Relaxed structures: MgCo3O6

In MgCo3O6, one Co atom in 9 (site 1 of 2) was replaced by Ni or Rh. All runs used one cell of 30 atoms, in which the atoms and the lattice relaxed.

MgCo3O6 (C2/m), spin-polarized, relaxed in r2SCAN:
{"group": "C2/m", "cell": {"a": 4.829, "b": 8.34, "c": 5.071, "beta": 108.58}, "sites": [["Co", "2d", 0, 0.5, 0.5], ["Co", "4h", 0, 0.1693, 0.5], ["Mg", "2a", 0, 0, 0], ["O", "4i", 0.2257, 0, 0.7017], ["O", "8j", 0.2403, 0.3376, 0.7062]]}

MgCo3O6 (C2/m), spin-polarized, relaxed in PBEsol:
{"group": "C2/m", "cell": {"a": 4.829, "b": 8.326, "c": 5.069, "beta": 108.49}, "sites": [["Co", "2d", 0, 0.5, 0.5], ["Co", "4h", 0, 0.17, 0.5], ["Mg", "2a", 0, 0, 0], ["O", "4i", 0.2249, 0, 0.699], ["O", "8j", 0.2401, 0.3378, 0.7058]]}

MgCo3O6 (C2/m), spin-polarized, relaxed in r2SCAN+rVV10:
{"group": "C2/m", "cell": {"a": 4.817, "b": 8.32, "c": 5.034, "beta": 108.61}, "sites": [["Co", "2d", 0, 0.5, 0.5], ["Co", "4h", 0, 0.1695, 0.5], ["Mg", "2a", 0, 0, 0], ["O", "4i", 0.2265, 0, 0.7032], ["O", "8j", 0.2404, 0.3373, 0.708]]}

Ni substituting for Co (site 1 of 2) in MgCo3O6 (C2/m), 1 in 9, spin-polarized, relaxed in r2SCAN:
{"group": "C2/m", "cell": {"a": 9.762, "b": 8.339, "c": 8.043, "beta": 117.39}, "sites": [["Co", "4h", 0, 0.1689, 0.5], ["Co", "4i", 0.1661, 0, 0.834], ["Co", "8j", 0.1668, 0.3311, 0.8329], ["Mg", "2b", 0, 0.5, 0], ["Mg", "4i", 0.1649, 0, 0.3321], ["Ni", "2d", 0, 0.5, 0.5], ["O", "4i", 0.0233, 0.5, 0.7485], ["O", "4i", 0.1425, 0, 0.5835], ["O", "4i", 0.1903, 0, 0.0839], ["O", "8j", 0.018, 0.1624, 0.742], ["O", "8j", 0.1487, 0.3389, 0.5899], ["O", "8j", 0.1849, 0.338, 0.0746]]}

Ni substituting for Co (site 1 of 2) in MgCo3O6 (C2/m), 1 in 9, spin-polarized, relaxed in PBEsol:
{"group": "C2/m", "cell": {"a": 9.751, "b": 8.33, "c": 8.053, "beta": 117.32}, "sites": [["Co", "4h", 0, 0.1693, 0.5], ["Co", "4i", 0.1661, 0, 0.8339], ["Co", "8j", 0.1665, 0.3307, 0.833], ["Mg", "2b", 0, 0.5, 0], ["Mg", "4i", 0.1654, 0, 0.3323], ["Ni", "2d", 0, 0.5, 0.5], ["O", "4i", 0.0247, 0.5, 0.7506], ["O", "4i", 0.1417, 0, 0.5841], ["O", "4i", 0.1915, 0, 0.0834], ["O", "8j", 0.018, 0.1626, 0.7415], ["O", "8j", 0.1486, 0.3377, 0.5912], ["O", "8j", 0.1852, 0.3376, 0.0744]]}

Ni substituting for Co (site 1 of 2) in MgCo3O6 (C2/m), 1 in 9, spin-polarized, relaxed in r2SCAN+rVV10:
{"group": "C2/m", "cell": {"a": 9.692, "b": 8.32, "c": 8.005, "beta": 117.18}, "sites": [["Co", "4h", 0, 0.169, 0.5], ["Co", "4i", 0.1661, 0, 0.834], ["Co", "8j", 0.1667, 0.331, 0.833], ["Mg", "2b", 0, 0.5, 0], ["Mg", "4i", 0.165, 0, 0.3319], ["Ni", "2d", 0, 0.5, 0.5], ["O", "4i", 0.0223, 0.5, 0.7484], ["O", "4i", 0.1433, 0, 0.5836], ["O", "4i", 0.1895, 0, 0.0839], ["O", "8j", 0.0173, 0.1627, 0.7425], ["O", "8j", 0.1492, 0.3387, 0.5894], ["O", "8j", 0.1842, 0.3378, 0.0752]]}

Rh substituting for Co (site 1 of 2) in MgCo3O6 (C2/m), 1 in 9, spin-polarized, relaxed in r2SCAN:
{"group": "C2/m", "cell": {"a": 9.795, "b": 8.345, "c": 8.102, "beta": 116.59}, "sites": [["Co", "4h", 0, 0.1694, 0.5], ["Co", "4i", 0.1677, 0, 0.8313], ["Co", "8j", 0.17, 0.3294, 0.8381], ["Mg", "2b", 0, 0.5, 0], ["Mg", "4i", 0.1586, 0, 0.3226], ["O", "4i", 0.0293, 0.5, 0.7618], ["O", "4i", 0.1403, 0, 0.5795], ["O", "4i", 0.1892, 0, 0.0793], ["O", "8j", 0.0202, 0.1626, 0.7424], ["O", "8j", 0.1587, 0.332, 0.6003], ["O", "8j", 0.1843, 0.338, 0.0759], ["Rh", "2d", 0, 0.5, 0.5]]}

Rh substituting for Co (site 1 of 2) in MgCo3O6 (C2/m), 1 in 9, spin-polarized, relaxed in PBEsol:
{"group": "C2/m", "cell": {"a": 9.78, "b": 8.345, "c": 8.098, "beta": 116.56}, "sites": [["Co", "4h", 0, 0.1693, 0.5], ["Co", "4i", 0.1678, 0, 0.8311], ["Co", "8j", 0.1704, 0.3289, 0.8385], ["Mg", "2b", 0, 0.5, 0], ["Mg", "4i", 0.1602, 0, 0.3242], ["O", "4i", 0.031, 0.5, 0.7616], ["O", "4i", 0.14, 0, 0.5809], ["O", "4i", 0.1898, 0, 0.0784], ["O", "8j", 0.0206, 0.1624, 0.7421], ["O", "8j", 0.1583, 0.3307, 0.601], ["O", "8j", 0.1843, 0.3385, 0.0763], ["Rh", "2d", 0, 0.5, 0.5]]}

Rh substituting for Co (site 1 of 2) in MgCo3O6 (C2/m), 1 in 9, spin-polarized, relaxed in r2SCAN+rVV10:
{"group": "C2/m", "cell": {"a": 9.725, "b": 8.323, "c": 8.064, "beta": 116.35}, "sites": [["Co", "4h", 0, 0.1696, 0.5], ["Co", "4i", 0.1677, 0, 0.8312], ["Co", "8j", 0.17, 0.3293, 0.8381], ["Mg", "2b", 0, 0.5, 0], ["Mg", "4i", 0.1587, 0, 0.3228], ["O", "4i", 0.0287, 0.5, 0.7619], ["O", "4i", 0.1411, 0, 0.5795], ["O", "4i", 0.1884, 0, 0.0791], ["O", "8j", 0.0196, 0.1629, 0.7429], ["O", "8j", 0.1595, 0.3316, 0.5997], ["O", "8j", 0.1835, 0.3377, 0.0764], ["Rh", "2d", 0, 0.5, 0.5]]}
